Relaxed crystal structures

Ag2CdSiTeS3 (Cm), relaxed in HSE06:
{"group": "Cm", "cell": {"a": 8.246, "b": 7.981, "c": 7.175, "beta": 123.81}, "sites": [["Ag", "4b", 0, 0.219, 0], ["Cd", "2a", 0.486, 0, 0.4718], ["Si", "2a", 0.9606, 0, 0.4637], ["Te", "2a", 0.3256, 0, 0.7284], ["S", "2a", 0.8588, 0, 0.6794], ["S", "4b", 0.3681, 0.2836, 0.2506]]}

AgIn2AsTe2 (I-4m2), relaxed in HSE06:
{"group": "I-4m2", "cell": {"a": 4.439, "c": 19.57}, "sites": [["Ag", "2a", 0, 0, 0], ["In", "4e", 0, 0, 0.3258], ["As", "2c", 0, 0.5, 0.25], ["Te", "4f", 0, 0.5, 0.5864]]}

AgHg2GaTe4 (I-42m), relaxed in HSE06:
{"group": "I-42m", "cell": {"a": 6.47, "c": 12.635}, "sites": [["Ag", "2a", 0, 0, 0], ["Hg", "4d", 0, 0.5, 0.25], ["Ga", "2b", 0, 0, 0.5], ["Te", "8i", 0.2392, 0.2392, 0.3824]]}

Cu2In2Te3S (C2), relaxed in HSE06:
{"group": "C2", "cell": {"a": 13.559, "b": 6.074, "c": 6.082, "beta": 116.27}, "sites": [["Cu", "4c", 0.1131, 0, 0.8351], ["In", "4c", 0.1207, 0.4584, 0.3841], ["Te", "2a", 0, 0.7511, 0], ["Te", "4c", 0.2494, 0.7244, 0.7832], ["S", "2b", 0, 0.2123, 0.5]]}
